Relaxed structures: V5W3Pd4

The V and W atoms of V5W3Pd4 were arranged in different patterns on the sites that they share. All patterns used one cell of 12 atoms with 8 of these sites, and the atoms and the lattice relaxed.

V5W3Pd4 (I4mm), I4mm order with 50% unlike pairs, relaxed in r2SCAN:
{"group": "I4mm", "cell": {"a": 4.274, "c": 19.054}, "sites": [["Pd", "2a", 0, 0, 0.0475], ["Pd", "2a", 0, 0, 0.5475], ["Pd", "4b", 0, 0.5, 0.4485], ["V", "2a", 0, 0, 0.2144], ["V", "2a", 0, 0, 0.714], ["V", "2a", 0, 0, 0.8693], ["V", "4b", 0, 0.5, 0.2888], ["W", "2a", 0, 0, 0.3685], ["W", "4b", 0, 0.5, 0.1322]]}

V5W3Pd4 (I4mm), I4mm order with 50% unlike pairs, relaxed in PBEsol:
{"group": "I4mm", "cell": {"a": 4.228, "c": 19.104}, "sites": [["Pd", "2a", 0, 0, 0.0469], ["Pd", "2a", 0, 0, 0.5469], ["Pd", "4b", 0, 0.5, 0.4485], ["V", "2a", 0, 0, 0.2156], ["V", "2a", 0, 0, 0.715], ["V", "2a", 0, 0, 0.869], ["V", "4b", 0, 0.5, 0.2884], ["W", "2a", 0, 0, 0.3683], ["W", "4b", 0, 0.5, 0.1322]]}

V5W3Pd4 (I4mm), I4mm order with 67% unlike pairs, relaxed in r2SCAN:
{"group": "I4mm", "cell": {"a": 4.3, "c": 18.795}, "sites": [["Pd", "2a", 0, 0, 0.0519], ["Pd", "2a", 0, 0, 0.5538], ["Pd", "4b", 0, 0.5, 0.4541], ["V", "2a", 0, 0, 0.7097], ["V", "4b", 0, 0.5, 0.1276], ["V", "4b", 0, 0.5, 0.287], ["W", "2a", 0, 0, 0.2084], ["W", "2a", 0, 0, 0.37], ["W", "2a", 0, 0, 0.869]]}

V5W3Pd4 (I4mm), I4mm order with 67% unlike pairs, relaxed in PBEsol:
{"group": "I4mm", "cell": {"a": 4.275, "c": 18.667}, "sites": [["Pd", "2a", 0, 0, 0.0518], ["Pd", "2a", 0, 0, 0.5534], ["Pd", "4b", 0, 0.5, 0.4547], ["V", "2a", 0, 0, 0.7096], ["V", "4b", 0, 0.5, 0.1274], ["V", "4b", 0, 0.5, 0.2866], ["W", "2a", 0, 0, 0.2084], ["W", "2a", 0, 0, 0.3702], ["W", "2a", 0, 0, 0.8692]]}

V5W3Pd4 (Imm2), relaxed in PBEsol:
{"group": "Imm2", "cell": {"a": 4.331, "b": 4.332, "c": 18.24}, "sites": [["Pd", "2a", 0, 0, 0.4529], ["Pd", "2a", 0, 0, 0.9543], ["Pd", "2b", 0, 0.5, 0.0513], ["Pd", "2b", 0, 0.5, 0.5492], ["V", "2a", 0, 0, 0.1255], ["V", "2a", 0, 0, 0.2896], ["V", "2a", 0, 0, 0.6245], ["V", "2b", 0, 0.5, 0.2084], ["V", "2b", 0, 0.5, 0.8742], ["W", "2a", 0, 0, 0.79], ["W", "2b", 0, 0.5, 0.373], ["W", "2b", 0, 0.5, 0.7071]]}

V5W3Pd4 (I4mm), I4mm order with 33% unlike pairs, relaxed in r2SCAN:
{"group": "I4mm", "cell": {"a": 4.314, "c": 18.732}, "sites": [["Pd", "2a", 0, 0, 0.0442], ["Pd", "2a", 0, 0, 0.5452], ["Pd", "4b", 0, 0.5, 0.4464], ["V", "2a", 0, 0, 0.3729], ["V", "2a", 0, 0, 0.714], ["V", "2a", 0, 0, 0.8722], ["V", "4b", 0, 0.5, 0.2921], ["W", "2a", 0, 0, 0.2142], ["W", "4b", 0, 0.5, 0.1301]]}

V5W3Pd4 (I4mm), I4mm order with 33% unlike pairs, relaxed in PBEsol:
{"group": "I4mm", "cell": {"a": 4.285, "c": 18.629}, "sites": [["Pd", "2a", 0, 0, 0.0436], ["Pd", "2a", 0, 0, 0.5445], ["Pd", "4b", 0, 0.5, 0.4465], ["V", "2a", 0, 0, 0.3729], ["V", "2a", 0, 0, 0.7148], ["V", "2a", 0, 0, 0.8721], ["V", "4b", 0, 0.5, 0.2923], ["W", "2a", 0, 0, 0.2149], ["W", "4b", 0, 0.5, 0.1298]]}
